Relaxed structures: Fm-3m CaSe(100) on P4/nmm LaCuOSe(100)

2 cells of CaSe(100) on 1 of LaCuOSe(100), with [011] along [010]; the film is strained by +4.5% and −3.4% in the plane and −0.1% along its normal. The learned potential PET-MAD placed the film on the substrate, for up to three pairs of terminations. DFT then relaxed up to 6 Å on each side of the interface, with the rest of the substrate held and the rest of the film rigid, and the same atoms of each slab alone.

The interface (14 Ca, 9 Cu, 9 La, 9 O and 23 Se atoms), relaxed in r2SCAN+rVV10:
64
Lattice="4.0426 0 0 0 8.7482 0 0 0 50.4" pbc="T T F"
Se 2.026 7.376 6.825
O 0.002 3.959 6.889
La 2.023 2.94 7.068
Cu 0.007 8.452 7.417
La 0.001 5.516 8.755
O 2.022 4.322 8.854
Cu 2.028 8.581 9.012
Se 0.005 1.455 9.061
O 0.001 4.395 10.904
La 2.022 3.161 10.983
Se 2.024 7.193 10.986
Cu 0.005 8.653 11.005
Cu 2.021 0 12.967
Se 0 1.47 12.967
O 2.021 4.374 12.967
La 0 5.61 12.967
Cu 0 0 14.988
La 2.021 3.139 14.988
O 0 4.374 14.988
Se 2.021 7.278 14.988
Cu 2.021 0 17.01
Se 0 1.47 17.01
O 2.021 4.374 17.01
La 0 5.61 17.01
Cu 0.001 8.602 18.929
La 2.02 3.176 19.014
Se 2.022 7.15 18.953
O 4.042 4.411 19.142
Se 4.041 1.508 20.806
Cu 2.022 8.628 20.802
O 2.019 4.227 21.246
La 4.04 5.354 21.365
Cu 0.002 8.454 22.334
La 2.018 2.615 22.982
Se 2.023 7.477 23.003
O 4.039 3.709 23.4
Se 2.011 1.584 25.835
Ca 4.032 8.034 25.848
Ca 4.034 3.873 25.855
Se 2.011 5.907 25.994
Ca 2.011 1.572 28.823
Se 4.032 3.73 28.837
Se 4.032 8.139 28.799
Ca 2.01 5.924 28.856
Se 2.01 1.559 31.775
Ca 4.032 3.746 31.775
Se 2.01 5.933 31.775
Ca 4.032 8.12 31.775
Ca 2.01 1.559 34.731
Se 4.032 3.746 34.731
Ca 2.01 5.933 34.731
Se 4.032 8.12 34.731
Se 2.01 1.559 37.687
Ca 4.032 3.746 37.687
Se 2.01 5.933 37.687
Ca 4.032 8.12 37.687
Se 4.031 3.745 40.613
Se 4.031 8.12 40.613
Ca 2.013 1.559 40.657
Ca 2.013 5.933 40.657
Ca 4.034 3.745 43.499
Ca 4.034 8.119 43.499
Se 2.012 1.558 43.613
Se 2.012 5.932 43.613

The strained slab of Fm-3m CaSe(100) alone (14 Ca and 14 Se atoms), relaxed in r2SCAN+rVV10:
28
Lattice="4.0426 0 0 0 8.7482 0 0 0 32" pbc="T T F"
Se 2.008 1.543 7.117
Se 2.007 5.918 7.117
Ca 4.031 3.732 7.234
Ca 4.03 8.104 7.233
Ca 2.007 1.545 10.074
Se 4.028 3.733 10.119
Ca 2.007 5.919 10.076
Se 4.028 8.107 10.118
Se 2.009 1.546 13.044
Ca 4.03 3.734 13.044
Se 2.009 5.921 13.044
Ca 4.03 8.108 13.044
Ca 2.009 1.546 16.001
Se 4.03 3.734 16.001
Ca 2.009 5.921 16.001
Se 4.03 8.108 16.001
Se 2.009 1.546 18.957
Ca 4.03 3.734 18.957
Se 2.009 5.921 18.957
Ca 4.03 8.108 18.957
Ca 2.011 1.546 21.927
Se 4.03 3.733 21.883
Ca 2.011 5.921 21.927
Se 4.03 8.107 21.883
Ca 4.033 3.732 24.769
Ca 4.033 8.106 24.769
Se 2.01 1.545 24.883
Se 2.01 5.919 24.883
